Relaxed structures from a DFT study of an O vacancy near the interface of amorphous Al2O3 on amorphous InGa3Zn2O8

They can include metastable forms and reference structures, such as a clean host or a free molecule. Learned potentials proposed many of the starting structures, and made any amorphous part.

A periodic cell (Al104Ga60In20O315Zn40, charge +1, net moment 1 μB), relaxed in HSE06:
539
Lattice="11 11 0 -11 11 0 0 0 25.3497" pbc="T T T"
Ga -2.633 3.96 0.215
O 7.859 9.345 0.238
O -3.164 9.382 0.213
Ga -2.626 14.93 0.197
O 0.267 9.902 0.258
O 0.29 20.901 0.282
In 2.533 3.91 0.399
In 2.543 14.895 0.369
O -5.41 7.206 0.652
O 5.609 7.184 0.718
Zn -3.528 11.324 0.697
Zn 7.497 11.279 0.692
Zn -7.416 11.71 0.688
Zn 3.585 11.668 0.671
Ga -1.439 9.109 0.903
Ga 5.548 16.254 0.932
Ga -1.409 20.089 0.921
Ga 3.448 7.342 1.003
Ga -5.466 16.239 0.995
Ga 3.46 18.337 0.966
O -2.08 5.52 1.145
O 3.675 5.474 1.129
O -2.053 16.491 1.132
O 3.692 16.463 1.099
In -0.043 6.204 1.231
O 1.507 7.72 1.182
O -5.234 14.215 1.204
O 5.797 14.187 1.188
In -0.017 17.197 1.221
O 1.53 18.717 1.162
O -2.014 2.892 1.591
O -1.97 13.864 1.558
Zn -0.023 13.892 1.629
O 0.341 1.006 1.722
Zn -0.065 2.891 1.655
O 3.295 10.086 1.727
O 0.354 11.997 1.712
O -8.034 13.331 1.693
O 2.973 13.307 1.653
O -7.711 10.165 1.787
Zn -9.54 9.678 1.889
Zn 1.436 9.708 1.86
O 8.992 10.532 2.148
O -2.039 10.564 2.122
O 6.29 11.344 2.229
O -4.737 11.433 2.232
O -1.145 7.829 2.309
O -1.102 18.807 2.329
O 0.705 4.511 2.359
O 0.733 15.506 2.351
Ga 6.075 13.104 2.605
O -7.067 7.835 2.737
Ga -4.968 13.184 2.66
Zn -2.688 17.444 2.736
O -5.006 5.555 2.765
Zn -2.717 6.459 2.765
O 3.927 7.793 2.803
O -5.038 16.528 2.84
O -3.778 8.049 3.097
O 7.253 7.987 3.146
Ga -0.727 11.418 3.097
Ga 10.312 11.385 3.121
Zn -2.251 14.733 3.208
Zn -2.32 3.744 3.25
Ga -5.401 7.322 3.33
Ga 5.614 7.301 3.422
Ga 3.877 9.846 3.434
Ga 2.853 13.033 3.438
Ga -7.152 9.949 3.501
In 7.325 9.996 3.488
In -3.742 10.054 3.463
Ga -8.172 13.077 3.482
O 0.373 9.877 3.567
O 0.408 20.861 3.605
O 4.673 13.563 3.842
O 0.897 6.76 3.928
Ga -0.316 8.136 3.935
O 7.312 13.482 3.913
O -6.355 13.641 3.911
O -3.684 13.585 3.908
Zn 4.797 15.589 3.879
O 0.987 17.765 3.911
Ga -0.261 19.104 3.962
Ga 1.209 4.839 4.098
O 2.947 11.365 4.109
Zn -6.235 15.697 4.059
Ga 1.288 15.856 4.07
O -8.12 11.425 4.189
O -0.964 1.819 4.28
O -2.321 5.289 4.306
Zn 2.75 7.145 4.349
O -0.978 12.869 4.255
O -2.253 16.282 4.273
Zn 2.841 18.176 4.304
O 5.442 9.642 4.373
O -5.586 9.81 4.442
O 1.729 2.99 4.589
O 1.784 13.965 4.563
O 3.131 16.223 4.653
O 3.042 5.239 4.778
O -2.41 10.747 4.917
O 2.964 8.928 5.029
O -8.038 8.965 5.031
Zn 1.626 10.373 5.043
O 8.639 10.678 4.974
O -5.906 7.269 5.148
Zn -9.394 10.388 5.16
Ga 8.328 12.535 5.171
Ga -2.705 12.598 5.152
O 5.131 7.115 5.258
O -1.028 8.126 5.601
Ga -5.588 13.546 5.632
Ga 5.483 13.468 5.551
O 5.913 15.265 5.604
O -0.914 19.066 5.647
O 0.448 4.708 5.824
Zn -0.219 13.918 5.815
O -5.105 15.334 5.765
O 0.577 15.735 5.822
Zn -0.276 2.871 5.875
Ga 4.614 8.793 5.957
Ga -6.404 8.903 6.011
O 6.644 12.147 6.039
O -4.4 12.221 6.01
In -3.181 4.977 6.221
In -3.116 16.005 6.152
Zn 4.858 16.877 6.386
O -2.235 2.856 6.477
Zn -0.308 6.396 6.494
O -2.214 13.906 6.46
In 2.503 14.901 6.492
In 2.361 3.929 6.555
Zn -0.157 17.409 6.583
In -1.985 9.618 6.657
In 9.264 9.643 6.736
O 0.677 10.465 6.663
Zn 4.768 5.888 6.756
O -10.315 10.326 6.8
O 4.07 13.412 6.754
O -6.999 13.552 6.825
O 4.6 10.374 6.98
O -6.515 10.525 7.052
O 1.243 7.262 7.247
O -3.98 9.263 7.219
O 7.228 9.217 7.279
Ga 6.361 10.822 7.297
Ga -4.731 10.932 7.291
O -1.818 5.804 7.449
O 1.069 13.516 7.407
O -1.741 16.757 7.429
O 0.989 2.49 7.49
O -4.643 6.055 7.604
Zn 1.72 11.707 7.642
O 1.386 18.138 7.557
Ga 0.812 8.93 7.684
O 3.708 16.089 7.718
O 4.344 7.975 7.791
O -6.752 8.124 7.825
O -4.575 16.988 7.79
Zn -9.42 11.631 7.935
Ga 0.976 19.827 7.939
O 3.279 5.233 7.96
O -2.08 11.298 7.987
O 9.023 11.309 8.094
In -2.762 13.243 8.445
O -0.891 9.014 8.501
Ga 4.524 12.913 8.464
Ga -6.508 13.064 8.538
In 8.127 13.203 8.477
Zn 2.635 7.064 8.587
O -4.791 12.298 8.612
O -0.791 19.931 8.572
Ga 3.953 9.755 8.671
O 6.194 12.123 8.661
Zn 2.957 17.67 8.71
In -4.808 7.835 8.788
In 6.348 7.899 8.771
Ga -7.061 9.847 8.758
O -3.813 3.989 8.941
O 2.151 9.33 8.874
O 3.245 11.668 8.874
Ga 5.517 15.839 8.913
O -8.877 9.672 9.077
O -7.753 11.888 9.102
Zn -2.131 5.112 9.199
Ga 0.573 13.7 9.219
Ga -4.959 15.887 9.238
Zn -1.783 16.12 9.221
Ga 0.447 2.78 9.272
O -3.437 14.994 9.363
O -1.291 3.241 9.532
O -1.123 14.192 9.471
O -6.242 14.548 9.54
O 0.385 11.811 9.61
O 5.528 9.656 9.68
O -5.453 9.758 9.727
Ga -1.269 10.872 9.658
O 4.586 14.276 9.674
O 0.375 0.92 9.757
Ga 9.714 10.955 9.816
O 1.754 14.945 9.829
O 1.666 4 9.912
Ga -1.466 7.919 9.911
Ga 3.388 4.721 9.985
O -5.954 6.284 9.954
O -3.188 7.35 9.964
O -3.098 18.325 10.016
Ga -1.379 18.952 10.011
O 4.917 6.15 10.075
O -0.842 6.257 10.249
Zn 1.979 10.992 10.333
Zn -4.471 11.37 10.389
O -0.68 17.305 10.368
O -2.589 12.032 10.454
O 8.268 12.013 10.537
O 2.141 6.823 10.577
Zn -8.875 11.2 10.602
Zn 6.363 11.237 10.563
O 2.494 17.812 10.639
Ga 3.177 14.327 10.859
O -1.174 9.464 10.987
O -1.151 20.519 11.069
In 0.671 5.336 11.239
In 1.005 16.477 11.234
O 2.98 9.747 11.326
O -7.739 9.932 11.547
O 2.493 12.725 11.517
Zn -3.428 6.283 11.644
In -1.764 13.64 11.607
Ga 4.125 17.538 11.629
In -1.884 2.585 11.697
Zn -3.024 17.356 11.804
O 3.63 4.817 11.916
Ga 4.586 6.429 11.92
Ga 2.215 8.206 11.867
O -5.412 12.072 11.928
O 0.067 14.582 11.961
O -0.109 3.531 12.057
O -2.881 4.48 12.101
O 5.349 11.987 12.059
O 3.492 15.692 12.064
O -2.684 15.497 12.167
O -5.14 6.982 12.351
O 6.209 6.988 12.434
Zn -6.148 10.366 12.432
Zn 3.713 11.09 12.523
Ga -8.743 8.99 12.737
Ga 1.002 1.133 12.826
Ga -1.168 9.028 12.815
O -0.655 12.135 12.819
Ga 1.144 12.533 12.826
O -0.826 0.942 12.859
O -2.597 7.838 12.934
O 0.615 8.216 12.924
Ga -1.121 20.168 12.933
O 3.542 7.535 13.002
O -2.435 18.875 13.028
O 0.572 19.267 13.086
O -7.575 7.62 13.169
O 0.762 5.535 13.304
Ga -4.758 12.956 13.349
O 0.712 16.614 13.339
Ga 6.169 12.853 13.425
O 2.013 11.041 13.523
Zn 4.097 4.116 13.615
Ga -4.329 8.108 13.56
Ga 6.824 8.276 13.622
O -2.919 13.148 13.589
O 8.006 13.122 13.609
O -4.975 14.74 13.626
O -4.736 9.947 13.72
O -9.271 10.601 13.65
O 5.98 14.662 13.701
Al 0.101 15.032 13.688
Al 0.181 3.936 13.82
Al -3.183 4.093 13.804
O 6.589 10.056 13.828
Al -3.107 15.104 13.832
Zn 4.144 15.216 13.769
O 1.335 2.535 13.928
O 1.318 13.827 14.084
Al 0.739 6.984 14.239
O -1.292 10.004 14.371
Al 0.701 17.997 14.358
Ga -1.531 11.959 14.544
O -1.467 4.002 14.57
O 9.712 10.003 14.559
Ga 9.402 11.91 14.628
O -1.405 15.031 14.607
O -3.503 5.608 14.778
O -3.462 16.597 14.804
Al 3.77 7.504 14.858
O 4.233 5.692 14.956
Al -7.253 7.483 14.988
O -5.482 12.371 15.019
O 5.806 7.6 15.112
O 3.414 9.301 15.123
O 5.498 12.352 15.127
O 4.222 16.706 15.084
O -0.653 7.254 15.249
O -5.185 7.588 15.158
O -7.558 9.291 15.215
Al 2.055 10.466 15.166
O 2.118 6.798 15.258
Al -4.588 10.841 15.282
O 3.329 3.406 15.383
Al -8.948 10.394 15.364
Al 6.457 10.847 15.364
O 2.084 17.77 15.378
O -0.656 18.232 15.418
O 3.315 14.428 15.513
Al -5.099 16.76 15.601
Al 1.498 2.47 15.742
O 0.89 4.228 15.691
Al -5.098 5.768 15.668
Al -2.198 6.464 15.704
Al 2.573 5.097 15.779
O -2.971 11.35 15.821
Al -2.225 17.47 15.802
O -0.447 1.893 15.877
Al -1 8.973 15.863
O 8.04 11.4 15.937
O -0.445 12.878 15.874
Al 1.48 13.497 15.854
Al 2.564 16.09 15.92
O 0.696 9.649 16.021
O -8.648 11.964 16.024
Al -1.016 19.948 16.019
O -2.664 8.2 16.082
O 2.325 11.952 16.052
Al -6.189 13.691 16.106
O 0.876 15.249 16.138
O -2.708 19.198 16.141
Al 4.808 13.696 16.177
O 0.694 20.591 16.161
Al -1.177 3.536 16.357
Al -1.115 14.545 16.398
O -5.198 9.782 16.522
O -5.144 15.101 16.451
O 5.866 15.111 16.505
O 5.765 9.778 16.556
Al -4.31 8.206 16.763
Al 6.617 8.186 16.767
Al 4.101 9.335 16.776
O -1.947 5.167 16.911
Al -6.843 9.339 16.889
O -2.846 13.83 16.93
O -2.842 2.863 16.983
O -6.908 7.614 17.046
O 4.094 7.61 16.988
O -1.963 16.135 16.959
O -4.229 6.357 17.196
O -4.255 17.339 17.173
Al -3.614 4.414 17.381
Al -2.962 12.159 17.434
Al -3.628 15.369 17.363
O 2.633 5.256 17.536
Al 8.029 12.207 17.511
O -8.1 10.212 17.612
O 2.927 10.183 17.641
O -6.593 12.928 17.61
O 1.632 2.571 17.731
O 4.391 12.93 17.672
O 2.704 16.267 17.658
Al 1.178 9.601 17.769
O 1.621 13.505 17.816
Al 2.761 12.01 17.927
Al -8.234 12.051 17.902
Al 1.18 20.592 17.882
Al 2.921 6.924 18.112
O -0.703 9.092 18.127
O -0.573 3.476 18.161
O 1.487 7.932 18.206
O -0.616 14.435 18.228
Al 2.921 17.934 18.174
O -0.735 20.092 18.184
O -4.371 11.581 18.331
Al 1.244 15.315 18.254
O 1.484 18.93 18.312
Al 1.295 4.316 18.352
O 6.614 11.592 18.356
O -1.539 11.788 18.421
Al 0.011 1.807 18.515
O -4.05 8.512 18.491
O 6.909 8.494 18.496
O 9.449 11.818 18.486
O 0.229 5.717 18.584
O -10.032 11.226 18.594
O 0.968 11.178 18.605
Al 0.012 12.782 18.556
O 0.196 16.713 18.599
Al -1.427 5.05 18.949
Al -3.676 17.788 18.941
Al -3.645 6.808 18.956
Al -0.15 7.427 18.951
Al -1.452 16.025 18.965
Al -0.185 18.404 18.997
O -3.389 4.771 19.096
O -1.899 6.843 19.08
O -3.424 15.742 19.087
O -1.935 17.826 19.094
Al -5.757 12.521 19.174
Al 5.219 12.532 19.22
Al -1.416 10.254 19.329
Al 6.456 10.026 19.417
Al 9.543 10.261 19.367
O -6.258 9.35 19.519
Al -4.532 9.999 19.477
O 4.785 9.339 19.624
O -7.507 11.938 19.629
O 3.544 6.761 19.737
O 3.483 11.915 19.673
O 3.569 17.777 19.783
O 1.958 15.24 20.046
O 1.989 4.236 20.061
O -4.941 6.428 20.109
O 6.035 6.406 20.098
O -4.96 13.871 20.132
O 6.063 13.885 20.135
O 0.561 1.922 20.233
O 8.051 10.086 20.23
O -2.903 10.152 20.214
O 0.554 12.873 20.271
Al 1.084 11.132 20.486
Al -9.941 11.178 20.484
Al -4.78 15.664 20.526
Al 6.229 15.679 20.53
Al -6.032 7.832 20.56
Al 4.988 7.813 20.607
O 2.197 9.726 20.606
O -8.836 9.758 20.566
Al -7.138 10.464 20.645
O -5.23 11.423 20.612
O 5.789 11.438 20.638
O -1.117 4.685 20.672
O 0.283 7.482 20.669
Al 3.871 10.454 20.678
O -1.137 15.69 20.696
O 0.248 18.483 20.711
Al 3.037 5.488 20.819
O -0.458 10.307 20.777
Al 3.026 16.465 20.806
O -0.481 21.35 20.793
Al 1.392 3.04 21.246
Al 1.406 14.028 21.22
O 4.455 4.581 21.389
O -4.658 8.731 21.372
O 4.455 15.566 21.377
Al 0.133 5.822 21.53
Al 1.813 8.137 21.53
O 6.335 8.604 21.549
Al -4.349 12.773 21.477
Al 6.669 12.788 21.482
Al 1.805 19.153 21.52
Al 0.146 16.8 21.553
O -7.311 8.259 21.835
O 1.891 6.236 21.919
O 3.682 8.164 21.866
Al -3.28 9.622 21.86
Al 7.7 9.56 21.888
O 1.913 17.265 21.912
O -3.726 4.86 22.029
O -2.677 13.347 21.955
O 8.342 13.332 21.98
O -3.744 15.865 22.036
Al -2.04 4.2 22.139
Al -2.072 15.186 22.13
O -8.238 13.448 22.249
O 2.775 13.421 22.238
O -9.914 11.421 22.276
O 1.097 11.379 22.285
O 0.5 3.988 22.395
O 0.554 15.003 22.384
O -7.012 10.947 22.465
O 4 10.908 22.489
Al -0.286 10.173 22.588
Al 4.224 14.349 22.639
Al -0.289 21.181 22.598
O -1.827 9.068 22.712
Al -6.783 14.368 22.652
O -1.814 20.046 22.717
O -1.133 6.039 22.756
O -3.81 11.134 22.817
O 7.198 11.087 22.847
O -5.307 13.415 22.841
O 5.712 13.416 22.844
O -1.105 17.009 22.806
O 0.892 8.807 23.033
Al -8.439 11.827 23.039
Al 2.569 11.805 23.038
O 0.911 19.841 23.032
O -5.901 6.439 23.338
Al -4.35 5.775 23.418
O 5.081 6.392 23.43
Al -6.718 7.941 23.438
Al -4.354 16.761 23.445
Al -1.668 7.481 23.529
Al 4.286 7.906 23.476
Al 5.466 10.8 23.514
Al -5.545 10.851 23.493
Al 8.524 12.347 23.469
Al -2.463 12.404 23.464
Al -1.665 18.463 23.545
O -1.679 3.781 23.941
O -0.977 11.49 23.864
O 10.027 11.469 23.88
O -1.67 14.72 23.912
O -3.35 7.133 23.988
O -5.51 9.162 24.044
Al 0.093 14.98 24.042
O -3.341 18.107 24.022
Al 0.087 3.974 24.067
O 5.473 9.133 24.12
O -6.895 14.472 24.411
O 4.122 14.469 24.397
O -8.023 8.047 24.618
O 2.965 8.027 24.641
O 2.158 11.545 24.693
O -8.84 11.559 24.697
O -4.307 4.612 24.819
Al 1.127 8.388 24.777
Al -5.238 13.603 24.773
Al 5.77 13.572 24.764
O -4.301 15.585 24.832
Al 1.139 19.405 24.772
O 5.187 11.839 24.915
O -5.816 11.857 24.918
O -3.43 12.924 24.864
O 7.581 12.895 24.869
O 0.959 5.157 25.019
O -0.672 7.714 24.982
Al -4.356 8.211 25.011
O 0.59 13.604 25.038
O 0.971 16.152 25.008
O -0.652 18.716 24.986
O 0.571 2.601 25.062
Al 6.65 8.177 25.053
Al 0.448 0.758 25.221
Al 0.442 11.76 25.196
